Relaxed structures from a DFT study of interstitial Al at the Si core of the basal 90° Shockley partial in SiC (P63mc)

They can include metastable forms and reference structures, such as a clean host or a free molecule. Learned potentials proposed many of the starting structures, and made any amorphous part.

The defect in the dipole's cell (AlC448Si448, charge +1), relaxed in r2SCAN:
897
Lattice="19.5527 -20.1928 -1.5565 17.7566 20.1928 1.5522 0 0 12.3107" pbc="T T T"
Si 8.977 -2.385 -0.185
C 8.891 -5.501 -0.064
C 17.586 -17.968 -0.005
Si 19.376 -17.342 -0.003
C 19.455 -15.45 -0.007
Si 15.939 -14.798 -0.01
Si 21.244 -14.824 -0.008
C 15.967 -12.908 -0.011
C 21.282 -12.922 -0.011
Si 14.204 -12.275 -0.014
Si 19.51 -12.29 -0.011
Si 24.852 -12.312 -0.018
C 14.203 -10.402 -0.015
C 19.519 -10.398 -0.012
C 24.864 -10.399 -0.013
Si 12.428 -9.787 -0.018
Si 17.74 -9.767 -0.012
Si 23.081 -9.759 -0.012
Si 28.434 -9.767 -0.012
C 12.411 -7.914 -0.022
C 17.719 -7.874 -0.012
C 23.074 -7.847 -0.011
C 28.445 -7.832 -0.005
Si 8.883 -7.349 -0.037
Si 14.17 -7.282 -0.015
Si 19.487 -7.243 -0.011
Si 24.854 -7.206 -0.008
Si 30.241 -7.219 -0.005
C 14.13 -5.405 -0.011
C 19.434 -5.352 -0.011
C 24.824 -5.289 -0.004
C 30.277 -5.291 0.006
Si 10.645 -4.885 -0.021
Si 5.413 -4.81 -0.02
Si 32.136 -4.757 0.004
Si 15.872 -4.749 -0.01
Si 21.196 -4.709 -0.013
Si 26.608 -4.638 0.034
C 10.655 -3.055 -0.01
C 5.497 -2.925 -0.017
C 15.772 -2.858 -0.003
C 32.304 -2.885 0.009
C 21.08 -2.812 -0.019
Si 13.987 -2.254 0
Si 3.798 -2.238 0.015
Si 19.257 -2.198 -0.012
Si 24.61 -2.117 0.01
C 13.783 -0.366 0.024
C 19.049 -0.313 -0.011
C 36.025 -0.308 0.008
C 26.54 -2.692 0.085
C 4.062 -0.345 0.076
Si 5.938 0.244 0.126
Si 11.989 0.229 0.069
Si 30.609 -2.254 0.192
C 30.86 -0.436 0.259
Si 27.095 0.626 0.365
Si 9.407 0.205 1.202
C 8.076 -3.026 1.363
Si 25.034 0.548 1.404
C 8.967 2.096 1.414
C 20.238 -17.98 1.54
C 22.12 -15.466 1.532
C 16.805 -15.435 1.53
Si 23.92 -14.852 1.524
Si 18.584 -14.81 1.53
C 13.322 -12.884 1.525
C 18.621 -12.914 1.528
C 23.953 -12.939 1.523
Si 16.855 -12.283 1.527
Si 22.177 -12.297 1.527
C 11.548 -10.407 1.521
C 16.858 -10.4 1.525
C 22.189 -10.395 1.527
C 27.539 -10.41 1.525
Si 9.772 -9.801 1.518
Si 15.083 -9.776 1.524
Si 20.406 -9.764 1.528
Si 25.759 -9.76 1.527
C 9.765 -7.938 1.508
C 15.062 -7.893 1.523
C 20.389 -7.864 1.528
C 25.76 -7.836 1.53
Si 11.53 -7.322 1.523
Si 16.822 -7.257 1.526
Si 22.163 -7.23 1.528
Si 27.547 -7.202 1.539
C 6.259 -5.454 1.516
C 11.51 -5.462 1.527
C 16.771 -5.372 1.529
C 22.115 -5.333 1.528
Si 8.032 -4.874 1.456
Si 13.242 -4.786 1.527
Si 18.523 -4.727 1.528
Si 23.884 -4.682 1.532
C 2.899 -2.872 1.546
C 13.168 -2.896 1.539
C 18.409 -2.834 1.528
C 23.763 -2.785 1.53
Si 6.378 -2.356 1.528
Si 11.397 -2.31 1.524
Si 16.605 -2.217 1.537
Si 21.923 -2.176 1.526
C 21.683 -0.293 1.517
C 33.424 -0.29 1.547
Si 19.881 0.33 1.531
C 14.378 2.177 1.547
C 19.715 2.221 1.534
C 24.894 2.397 1.537
Si 5.185 2.797 1.547
Si 10.751 2.757 1.515
Si 16.147 2.821 1.541
Si 21.455 2.87 1.53
Si 31.869 2.89 1.544
C 5.249 4.698 1.538
C 10.686 4.66 1.531
C 16.064 4.711 1.539
C 21.388 4.752 1.536
C 31.919 4.775 1.542
Si 7.056 5.307 1.51
Si 12.467 5.314 1.539
Si 17.832 5.355 1.537
Si 23.136 5.412 1.54
Si 28.421 5.468 1.538
C 7.077 7.23 1.529
C 12.443 7.225 1.542
C 17.796 7.249 1.54
C 23.113 7.288 1.539
C 28.421 7.328 1.537
Si 10.654 7.85 1.54
Si 16.011 7.866 1.542
Si 21.336 7.891 1.539
Si 26.646 7.926 1.54
C 10.658 9.77 1.547
C 16.008 9.76 1.546
C 21.327 9.767 1.54
C 26.642 9.783 1.533
Si 14.232 10.393 1.548
Si 19.557 10.396 1.544
Si 24.866 10.389 1.536
C 19.574 12.286 1.548
C 24.866 12.254 1.534
Si 21.349 12.9 1.543
C 21.394 14.781 1.546
C 27.555 -5.278 1.55
Si 29.389 -4.699 1.573
C 29.471 -2.814 1.606
Si 33.179 -2.181 1.566
Si 27.659 -2.142 1.608
C 11.156 -0.42 1.591
C 1.355 -0.318 1.56
C 16.388 -0.332 1.553
C 28.205 -0.263 1.6
Si 3.161 0.303 1.573
Si 14.566 0.285 1.58
Si 35.2 0.333 1.553
Si 30.046 0.388 1.642
C 3.357 2.194 1.555
C 30.091 2.27 1.551
Si 26.642 3.022 1.585
C 26.654 4.864 1.561
C 14.256 12.299 1.555
Si 16.047 12.922 1.554
C 16.106 14.816 1.559
Si 17.904 15.446 1.556
C 18.021 17.342 1.563
Si 16.278 17.989 1.566
C 6.749 -0.521 1.761
C 8.28 -0.525 2.473
Si 8.811 -2.356 2.906
Si 8.883 -7.336 3.043
C 8.88 -5.477 3.019
Si 10.619 -4.829 3.047
Si 24.668 -2.123 3.035
C 24.389 -0.24 2.985
Si 22.53 0.363 3.038
Si 7.942 2.719 2.973
C 7.954 4.642 3.028
C 17.579 -17.966 3.075
Si 19.372 -17.342 3.076
C 19.452 -15.449 3.071
Si 15.947 -14.783 3.069
Si 21.242 -14.823 3.069
C 15.974 -12.899 3.067
C 21.281 -12.921 3.066
Si 14.206 -12.276 3.066
Si 19.509 -12.29 3.067
Si 24.854 -12.314 3.06
C 14.205 -10.404 3.063
C 19.518 -10.397 3.067
C 24.866 -10.4 3.066
Si 12.431 -9.79 3.059
Si 17.739 -9.768 3.066
Si 23.082 -9.76 3.066
Si 28.433 -9.767 3.069
C 12.418 -7.924 3.056
C 17.718 -7.875 3.066
C 23.075 -7.846 3.067
C 28.444 -7.836 3.079
Si 14.172 -7.282 3.06
Si 19.486 -7.244 3.067
Si 24.856 -7.206 3.069
Si 30.241 -7.223 3.092
C 14.133 -5.406 3.062
C 19.432 -5.354 3.067
C 24.83 -5.291 3.067
C 30.273 -5.309 3.113
Si 5.414 -4.816 3.066
Si 15.872 -4.747 3.067
Si 21.193 -4.711 3.066
Si 32.102 -4.713 3.092
Si 26.619 -4.636 3.079
C 5.503 -2.939 3.075
C 10.577 -2.935 3.055
C 15.769 -2.853 3.074
C 21.073 -2.817 3.064
C 32.202 -2.812 3.098
C 26.571 -2.694 3.07
Si 3.794 -2.247 3.086
Si 13.978 -2.247 3.082
Si 19.254 -2.2 3.068
Si 30.435 -2.122 3.135
C 13.697 -0.366 3.137
C 3.979 -0.349 3.116
C 19.039 -0.316 3.064
C 30.846 -0.256 3.134
C 36.032 -0.306 3.101
Si 5.771 0.241 3.149
Si 0.525 0.32 3.108
Si 17.239 0.311 3.08
Si 32.6 0.353 3.088
C 6.071 2.132 3.07
C 11.66 2.12 3.086
C 17.063 2.204 3.077
C 22.341 2.249 3.069
C 32.713 2.25 3.085
C 27.519 2.368 3.11
Si 2.492 2.831 3.098
Si 13.449 2.781 3.088
Si 18.814 2.845 3.072
Si 24.052 2.941 3.088
Si 34.491 2.869 3.085
Si 29.275 3.001 3.081
C 13.374 4.68 3.08
C 18.735 4.73 3.074
C 24.02 4.808 3.088
C 29.294 4.849 3.071
Si 9.758 5.277 3.066
Si 15.154 5.333 3.08
Si 20.491 5.377 3.074
Si 31.068 5.436 3.079
Si 25.771 5.459 3.093
C 9.757 7.207 3.078
C 15.121 7.236 3.082
C 20.459 7.264 3.076
C 25.763 7.321 3.081
Si 7.977 7.86 3.072
Si 13.332 7.856 3.084
Si 18.68 7.878 3.079
Si 23.987 7.912 3.078
Si 29.308 7.925 3.076
C 13.333 9.762 3.088
C 18.672 9.764 3.082
C 23.981 9.775 3.075
Si 11.555 10.41 3.088
Si 16.899 10.395 3.086
Si 22.209 10.394 3.079
C 11.573 12.335 3.097
C 16.922 12.293 3.092
C 22.218 12.273 3.081
Si 13.378 12.928 3.101
Si 18.704 12.916 3.089
Si 23.991 12.872 3.073
C 13.433 14.821 3.112
C 18.761 14.805 3.094
Si 20.546 15.427 3.089
Si 15.245 15.454 3.104
C 15.37 17.352 3.115
Si 18.925 17.978 3.104
Si 11.819 0.22 3.186
Si 27.891 0.566 3.413
Si 8.342 0.214 4.294
C 8.062 -3.005 4.496
Si 29.971 0.551 4.52
C 8.796 2.083 4.504
C 20.235 -17.979 4.614
C 22.119 -15.464 4.607
C 16.801 -15.436 4.609
Si 18.583 -14.811 4.61
Si 23.919 -14.85 4.599
C 13.318 -12.886 4.604
C 18.621 -12.914 4.607
C 23.952 -12.938 4.599
Si 16.854 -12.282 4.607
Si 22.177 -12.297 4.604
C 11.548 -10.404 4.597
C 16.858 -10.399 4.605
C 22.189 -10.395 4.605
C 27.538 -10.411 4.603
Si 9.772 -9.801 4.593
Si 15.082 -9.774 4.602
Si 20.407 -9.763 4.605
Si 25.759 -9.758 4.605
C 9.765 -7.94 4.581
C 15.061 -7.891 4.601
C 20.391 -7.861 4.605
C 25.76 -7.832 4.608
Si 11.528 -7.319 4.586
Si 16.821 -7.257 4.604
Si 22.166 -7.226 4.606
Si 27.544 -7.187 4.616
C 6.26 -5.46 4.598
C 11.508 -5.456 4.58
C 16.77 -5.372 4.606
C 22.122 -5.326 4.605
C 27.536 -5.249 4.628
Si 8.024 -4.865 4.555
Si 13.248 -4.797 4.601
Si 18.522 -4.728 4.606
Si 23.897 -4.673 4.603
Si 29.343 -4.615 4.632
C 2.903 -2.866 4.628
C 13.182 -2.917 4.611
C 18.407 -2.835 4.607
C 23.804 -2.768 4.588
C 29.339 -2.637 4.642
Si 11.416 -2.363 4.625
Si 6.382 -2.297 4.611
Si 16.606 -2.217 4.612
Si 21.939 -2.174 4.594
Si 33.148 -2.177 4.633
C 16.401 -0.332 4.619
C 21.682 -0.294 4.569
C 33.386 -0.287 4.638
Si 14.591 0.287 4.637
Si 19.879 0.329 4.594
Si 35.182 0.335 4.636
Si 25.098 0.391 4.574
C 3.372 2.189 4.64
C 14.394 2.18 4.621
C 19.709 2.22 4.608
C 24.946 2.288 4.611
C 30.128 2.398 4.618
Si 10.681 2.684 4.599
Si 5.205 2.783 4.631
Si 16.155 2.824 4.617
Si 21.446 2.869 4.605
Si 31.889 2.937 4.622
Si 26.655 2.98 4.645
C 10.653 4.619 4.611
C 5.256 4.688 4.618
C 16.068 4.713 4.617
C 21.384 4.753 4.611
C 26.654 4.838 4.625
C 31.935 4.807 4.618
Si 7.064 5.293 4.59
Si 12.45 5.293 4.616
Si 17.835 5.356 4.615
Si 23.128 5.425 4.614
Si 28.418 5.457 4.618
C 7.08 7.222 4.607
C 12.435 7.213 4.62
C 17.797 7.25 4.618
C 23.108 7.296 4.615
C 28.42 7.322 4.614
Si 10.652 7.851 4.618
Si 16.013 7.867 4.62
Si 21.333 7.894 4.616
Si 26.647 7.927 4.615
C 10.658 9.77 4.625
C 16.009 9.761 4.624
C 21.325 9.769 4.618
C 26.642 9.783 4.609
Si 14.233 10.395 4.629
Si 19.556 10.397 4.622
Si 24.867 10.391 4.613
C 14.258 12.3 4.638
C 19.573 12.286 4.626
C 24.867 12.259 4.61
Si 16.048 12.922 4.634
Si 21.348 12.899 4.622
C 16.108 14.816 4.641
C 21.393 14.779 4.625
Si 17.905 15.447 4.636
C 18.025 17.344 4.646
Si 27.38 -2.069 4.666
C 6.598 -0.401 4.691
C 1.376 -0.318 4.654
C 26.877 -0.234 4.735
Si 3.191 0.298 4.675
Si 16.283 17.991 4.651
C 11.025 -0.534 4.835
C 9.485 -0.553 5.513
Si 8.977 -2.385 5.971
C 17.58 -17.967 6.149
C 19.454 -15.45 6.148
Si 15.936 -14.794 6.146
Si 21.243 -14.825 6.147
C 15.967 -12.905 6.144
C 21.282 -12.922 6.144
Si 14.203 -12.272 6.142
Si 19.51 -12.29 6.145
Si 24.852 -12.312 6.138
C 14.203 -10.4 6.14
C 19.519 -10.397 6.144
C 24.864 -10.399 6.143
Si 12.428 -9.786 6.137
Si 17.74 -9.767 6.143
Si 23.082 -9.759 6.144
Si 28.433 -9.765 6.143
C 12.411 -7.914 6.133
C 17.719 -7.874 6.143
C 23.074 -7.846 6.145
Si 8.883 -7.349 6.118
Si 14.17 -7.282 6.141
Si 19.487 -7.243 6.144
Si 24.855 -7.203 6.147
C 8.891 -5.501 6.091
C 14.129 -5.405 6.144
C 19.433 -5.352 6.144
C 24.826 -5.288 6.149
Si 10.646 -4.885 6.135
Si 5.414 -4.81 6.136
Si 15.872 -4.749 6.146
Si 21.196 -4.709 6.142
C 10.655 -3.055 6.145
C 5.498 -2.925 6.139
C 21.079 -2.812 6.135
Si 19.257 -2.198 6.143
C 19.049 -0.313 6.145
C 24.222 -0.263 6.082
C 30.643 -0.211 6.1
Si 22.476 0.353 6.115
Si 32.505 0.372 6.144
C 11.687 2.121 6.141
C 22.331 2.247 6.136
Si 7.954 2.723 6.092
Si 24.044 2.943 6.131
C 7.958 4.646 6.127
C 24.018 4.81 6.141
Si 9.758 5.281 6.146
Si 7.977 7.86 6.149
Si 19.373 -17.343 6.152
C 28.444 -7.832 6.151
Si 30.237 -7.209 6.152
C 30.263 -5.287 6.158
Si 32.088 -4.692 6.161
Si 26.614 -4.625 6.181
C 15.772 -2.857 6.152
C 32.167 -2.783 6.16
C 26.556 -2.691 6.229
Si 13.987 -2.254 6.156
Si 3.8 -2.237 6.171
Si 24.63 -2.116 6.153
Si 30.381 -2.1 6.159
C 13.783 -0.366 6.18
C 4.064 -0.345 6.233
C 36.027 -0.307 6.167
Si 11.99 0.229 6.225
Si 0.513 0.322 6.178
Si 17.233 0.311 6.161
C 6.102 2.141 6.186
C 17.061 2.203 6.158
C 32.695 2.256 6.161
C 27.496 2.372 6.197
Si 2.489 2.834 6.172
Si 13.462 2.793 6.152
Si 18.815 2.842 6.152
Si 34.482 2.867 6.165
Si 29.254 2.971 6.161
C 13.379 4.687 6.155
C 18.735 4.729 6.154
C 29.282 4.836 6.157
Si 15.157 5.337 6.155
Si 20.493 5.376 6.152
Si 31.058 5.431 6.158
Si 25.768 5.463 6.154
C 9.758 7.21 6.155
C 15.122 7.238 6.158
C 20.46 7.263 6.155
C 25.761 7.324 6.15
Si 13.333 7.855 6.158
Si 18.68 7.878 6.157
Si 23.987 7.913 6.153
Si 29.307 7.929 6.151
C 13.334 9.76 6.164
C 18.672 9.764 6.161
C 23.98 9.777 6.152
Si 11.557 10.407 6.167
Si 16.899 10.395 6.164
Si 22.209 10.394 6.156
C 11.579 12.325 6.179
C 16.923 12.293 6.171
C 22.218 12.272 6.159
Si 13.375 12.94 6.177
Si 18.704 12.916 6.167
Si 23.992 12.869 6.152
C 13.426 14.843 6.185
C 18.762 14.806 6.173
Si 20.547 15.43 6.168
Si 15.237 15.46 6.179
C 15.35 17.359 6.185
Si 18.929 17.979 6.186
Si 5.939 0.244 6.282
Si 27.146 0.554 6.455
Si 9.407 0.205 7.357
C 8.076 -3.026 7.518
Si 25.066 0.547 7.528
Si 8.032 -4.874 7.612
C 8.967 2.096 7.569
C 20.234 -17.981 7.694
C 22.119 -15.466 7.687
C 16.803 -15.434 7.685
Si 23.92 -14.852 7.679
Si 18.583 -14.81 7.685
C 13.322 -12.878 7.681
C 18.621 -12.914 7.683
C 23.952 -12.939 7.679
Si 16.855 -12.282 7.682
Si 22.177 -12.297 7.682
C 11.547 -10.405 7.677
C 16.858 -10.399 7.681
C 22.189 -10.396 7.683
C 27.539 -10.408 7.682
Si 9.771 -9.801 7.674
Si 15.082 -9.776 7.68
Si 20.406 -9.764 7.683
Si 25.759 -9.757 7.682
C 9.764 -7.938 7.664
C 15.062 -7.893 7.679
C 20.389 -7.863 7.683
C 25.762 -7.832 7.685
Si 11.529 -7.322 7.678
Si 16.822 -7.257 7.682
Si 22.163 -7.229 7.683
Si 27.549 -7.192 7.691
C 6.26 -5.454 7.672
C 11.509 -5.462 7.682
C 16.771 -5.372 7.684
C 22.115 -5.332 7.683
C 27.557 -5.268 7.702
Si 13.242 -4.786 7.682
Si 18.523 -4.727 7.683
Si 23.885 -4.681 7.682
Si 29.384 -4.65 7.709
C 2.899 -2.871 7.701
C 13.168 -2.896 7.694
C 18.409 -2.834 7.684
C 23.762 -2.784 7.674
C 29.449 -2.75 7.727
Si 6.378 -2.356 7.683
Si 11.397 -2.31 7.68
Si 16.605 -2.217 7.692
Si 21.924 -2.175 7.677
Si 33.129 -2.173 7.699
Si 27.649 -2.092 7.726
C 11.156 -0.421 7.746
C 1.355 -0.318 7.716
C 16.388 -0.332 7.709
C 21.685 -0.292 7.673
C 33.372 -0.283 7.674
Si 3.161 0.303 7.729
Si 14.566 0.285 7.735
Si 19.883 0.33 7.687
Si 35.174 0.334 7.692
Si 29.903 0.416 7.67
C 3.357 2.194 7.711
C 14.378 2.177 7.703
C 19.717 2.221 7.689
C 30.066 2.31 7.693
C 24.884 2.394 7.679
Si 5.185 2.797 7.703
Si 10.751 2.756 7.671
Si 16.148 2.821 7.697
Si 21.457 2.869 7.682
Si 31.85 2.9 7.698
Si 26.617 3.042 7.707
C 5.249 4.698 7.693
C 10.686 4.659 7.687
C 16.064 4.711 7.695
C 21.39 4.752 7.69
C 31.915 4.783 7.698
C 26.646 4.883 7.695
Si 7.056 5.307 7.666
Si 12.467 5.314 7.695
Si 17.833 5.355 7.693
Si 23.138 5.411 7.692
Si 28.412 5.485 7.685
C 7.077 7.23 7.685
C 12.442 7.224 7.698
C 17.796 7.25 7.696
C 23.115 7.288 7.693
C 28.418 7.342 7.687
Si 10.654 7.851 7.697
Si 16.011 7.867 7.698
Si 21.338 7.891 7.694
Si 26.644 7.929 7.691
C 10.658 9.771 7.704
C 16.007 9.762 7.702
C 21.328 9.767 7.695
C 26.64 9.786 7.687
Si 14.231 10.397 7.705
Si 19.558 10.396 7.699
Si 24.864 10.391 7.691
C 14.255 12.305 7.713
C 19.575 12.285 7.704
C 24.866 12.256 7.689
Si 16.046 12.925 7.71
Si 21.35 12.9 7.699
C 16.103 14.82 7.716
C 21.395 14.781 7.702
Si 17.901 15.447 7.713
C 18.016 17.344 7.72
Si 16.271 17.992 7.722
C 28.126 -0.246 7.791
C 6.75 -0.521 7.916
C 8.281 -0.526 8.629
Si 8.812 -2.356 9.062
C 24.404 -0.234 9.134
C 30.838 -0.247 9.126
Si 7.942 2.719 9.128
C 17.575 -17.97 9.227
Si 19.369 -17.343 9.23
C 19.451 -15.45 9.225
Si 15.948 -14.781 9.224
Si 21.241 -14.824 9.224
C 15.975 -12.898 9.223
C 21.28 -12.922 9.221
Si 14.206 -12.275 9.222
Si 19.509 -12.29 9.223
Si 24.854 -12.313 9.215
C 14.205 -10.404 9.22
C 19.518 -10.398 9.222
C 24.866 -10.399 9.221
Si 12.431 -9.791 9.216
Si 17.739 -9.768 9.221
Si 23.082 -9.76 9.222
Si 28.433 -9.763 9.223
C 12.418 -7.924 9.212
C 17.718 -7.875 9.221
C 23.074 -7.847 9.222
C 28.443 -7.827 9.234
Si 8.883 -7.336 9.198
Si 14.172 -7.283 9.216
Si 19.486 -7.244 9.222
Si 24.855 -7.206 9.223
Si 30.235 -7.204 9.247
C 8.88 -5.477 9.174
C 14.133 -5.406 9.217
C 19.432 -5.353 9.223
C 24.827 -5.292 9.222
Si 5.414 -4.816 9.221
Si 10.619 -4.829 9.203
Si 15.872 -4.747 9.223
Si 21.194 -4.71 9.221
Si 32.096 -4.701 9.247
Si 26.613 -4.638 9.22
C 5.503 -2.939 9.23
C 10.578 -2.936 9.21
C 15.769 -2.854 9.229
C 21.074 -2.816 9.217
C 26.54 -2.699 9.188
Si 3.793 -2.247 9.24
Si 13.978 -2.248 9.238
Si 19.255 -2.2 9.223
Si 24.648 -2.118 9.178
C 19.041 -0.315 9.22
C 36.011 -0.305 9.243
Si 17.24 0.311 9.236
Si 22.538 0.366 9.189
Si 32.579 0.363 9.222
C 6.071 2.132 9.225
C 11.66 2.12 9.241
C 17.065 2.204 9.233
C 22.343 2.25 9.224
C 32.706 2.254 9.234
C 27.45 2.466 9.246
Si 13.45 2.781 9.243
Si 18.816 2.845 9.227
Si 24.054 2.939 9.235
Si 34.487 2.87 9.237
Si 29.23 3.035 9.208
C 7.954 4.642 9.183
C 13.374 4.68 9.235
C 18.736 4.731 9.23
C 24.024 4.807 9.242
C 29.281 4.881 9.217
Si 9.757 5.278 9.222
Si 15.153 5.334 9.235
Si 20.494 5.376 9.229
Si 31.061 5.442 9.233
Si 25.772 5.465 9.242
C 9.757 7.208 9.233
C 15.12 7.237 9.237
C 20.46 7.264 9.232
C 25.764 7.325 9.235
Si 7.977 7.861 9.227
Si 13.331 7.857 9.238
Si 18.68 7.878 9.234
Si 23.988 7.913 9.232
Si 29.306 7.926 9.231
C 13.33 9.765 9.242
C 18.672 9.764 9.237
C 23.981 9.776 9.23
Si 11.553 10.417 9.244
Si 16.9 10.395 9.24
Si 22.209 10.394 9.234
C 16.924 12.293 9.246
C 22.218 12.273 9.237
Si 13.371 12.947 9.25
Si 18.705 12.916 9.243
Si 23.991 12.872 9.228
C 18.761 14.805 9.248
Si 20.547 15.427 9.243
C 30.26 -5.267 9.27
C 32.188 -2.805 9.259
Si 30.43 -2.085 9.254
C 13.697 -0.366 9.293
C 3.979 -0.349 9.271
Si 5.771 0.241 9.305
Si 11.819 0.22 9.341
Si 0.514 0.32 9.257
Si 2.49 2.83 9.252
C 11.569 12.348 9.255
C 13.416 14.85 9.256
Si 15.231 15.463 9.254
C 15.337 17.362 9.258
Si 18.925 17.978 9.257
Si 27.779 0.655 9.402
Si 29.839 0.746 10.285
Si 8.342 0.214 10.45
Si 9.772 -9.803 10.749
C 9.766 -7.941 10.737
Si 11.528 -7.32 10.742
C 11.508 -5.457 10.736
Si 8.023 -4.865 10.711
C 8.062 -3.005 10.651
C 23.802 -2.766 10.744
Si 21.935 -2.173 10.749
C 21.688 -0.292 10.723
Si 19.881 0.33 10.749
Si 25.093 0.402 10.732
C 8.796 2.083 10.659
C 30.122 2.475 10.745
Si 7.063 5.293 10.745
C 20.234 -17.98 10.768
C 22.119 -15.464 10.762
C 16.801 -15.442 10.764
Si 23.919 -14.85 10.754
Si 18.582 -14.813 10.765
C 13.319 -12.89 10.76
C 18.62 -12.916 10.762
C 23.952 -12.938 10.754
Si 16.855 -12.282 10.762
Si 22.177 -12.297 10.759
C 11.549 -10.406 10.755
C 16.858 -10.399 10.761
C 22.189 -10.396 10.76
C 27.539 -10.409 10.758
Si 15.083 -9.774 10.758
Si 20.407 -9.763 10.76
Si 25.76 -9.757 10.76
C 15.061 -7.891 10.757
C 20.391 -7.861 10.761
C 25.762 -7.828 10.764
Si 16.822 -7.257 10.76
Si 22.166 -7.226 10.761
Si 27.546 -7.184 10.772
C 6.26 -5.46 10.753
C 16.77 -5.372 10.761
C 22.122 -5.326 10.76
C 27.536 -5.231 10.786
Si 13.248 -4.797 10.756
Si 18.522 -4.728 10.761
Si 23.896 -4.674 10.758
Si 29.342 -4.603 10.81
C 2.901 -2.866 10.781
C 13.182 -2.918 10.766
C 18.408 -2.835 10.762
Si 11.416 -2.363 10.78
Si 6.382 -2.297 10.766
Si 16.607 -2.217 10.768
Si 33.169 -2.189 10.77
Si 27.246 -2.106 10.781
C 6.598 -0.401 10.846
C 1.369 -0.318 10.804
C 16.401 -0.332 10.774
C 33.37 -0.297 10.779
Si 3.188 0.298 10.828
Si 14.591 0.287 10.793
Si 35.172 0.331 10.786
C 3.37 2.189 10.794
C 14.394 2.18 10.776
C 19.712 2.221 10.764
C 24.939 2.291 10.774
Si 10.681 2.684 10.754
Si 5.204 2.782 10.786
Si 16.156 2.824 10.772
Si 21.45 2.87 10.761
Si 31.894 2.942 10.772
Si 26.634 3.015 10.798
C 10.653 4.619 10.766
C 5.256 4.688 10.773
C 16.068 4.713 10.772
C 21.387 4.753 10.767
C 31.938 4.811 10.774
C 26.649 4.861 10.79
Si 12.45 5.294 10.771
Si 17.835 5.356 10.77
Si 23.132 5.424 10.77
Si 28.419 5.46 10.778
C 7.079 7.222 10.762
C 12.434 7.214 10.775
C 17.798 7.25 10.773
C 23.111 7.296 10.771
C 28.422 7.325 10.774
Si 10.651 7.852 10.772
Si 16.013 7.867 10.775
Si 21.335 7.894 10.771
Si 26.647 7.924 10.773
C 10.657 9.772 10.779
C 16.008 9.761 10.778
C 21.326 9.769 10.773
C 26.642 9.781 10.766
Si 14.232 10.396 10.779
Si 19.557 10.396 10.777
Si 24.867 10.391 10.768
C 14.258 12.301 10.782
C 19.573 12.286 10.781
C 24.867 12.259 10.766
Si 16.047 12.923 10.784
Si 21.349 12.899 10.777
C 16.106 14.818 10.787
C 21.393 14.779 10.78
Si 17.903 15.448 10.787
C 18.018 17.346 10.793
Si 16.273 17.991 10.793
C 29.354 -2.552 10.852
C 26.917 -0.216 10.891
C 11.025 -0.534 10.99
C 9.485 -0.554 11.668
Al 29.046 -0.637 11.815
C 24.23 -0.259 12.244
Si 7.953 2.723 12.247
Si 0.512 0.321 12.331
Si 17.233 0.311 12.316
Si 32.538 0.327 12.328
Si 22.474 0.356 12.271
C 6.101 2.141 12.341
C 11.687 2.121 12.296
C 17.062 2.203 12.313
C 22.333 2.248 12.297
C 32.69 2.233 12.313
Si 2.488 2.833 12.327
Si 13.461 2.794 12.307
Si 18.816 2.842 12.307
Si 24.045 2.946 12.296
Si 29.263 2.946 12.323
Si 34.481 2.858 12.32
C 7.957 4.646 12.282
C 13.379 4.687 12.31
C 18.736 4.729 12.309
C 24.019 4.81 12.302
C 29.286 4.82 12.32
Si 9.758 5.281 12.301
Si 15.156 5.337 12.31
Si 20.493 5.376 12.307
Si 31.06 5.426 12.314
Si 25.771 5.461 12.323
C 9.758 7.21 12.31
C 15.122 7.238 12.313
C 20.46 7.263 12.31
C 25.763 7.322 12.315
Si 7.977 7.86 12.304
Si 13.333 7.855 12.312
Si 18.68 7.878 12.312
Si 23.988 7.912 12.311
Si 29.308 7.926 12.31
C 13.334 9.762 12.317
C 18.672 9.764 12.315
C 23.981 9.776 12.308
Si 11.556 10.408 12.319
Si 16.899 10.395 12.318
Si 22.209 10.394 12.312
C 11.578 12.329 12.327
C 16.922 12.294 12.323
C 22.218 12.272 12.314
Si 13.38 12.928 12.322
Si 18.704 12.917 12.321
Si 23.992 12.869 12.307
C 13.436 14.82 12.323
C 18.76 14.807 12.325
Si 20.546 15.43 12.322
Si 15.244 15.455 12.329
C 15.363 17.353 12.331
Si 18.926 17.979 12.337
C 27.491 2.396 12.352
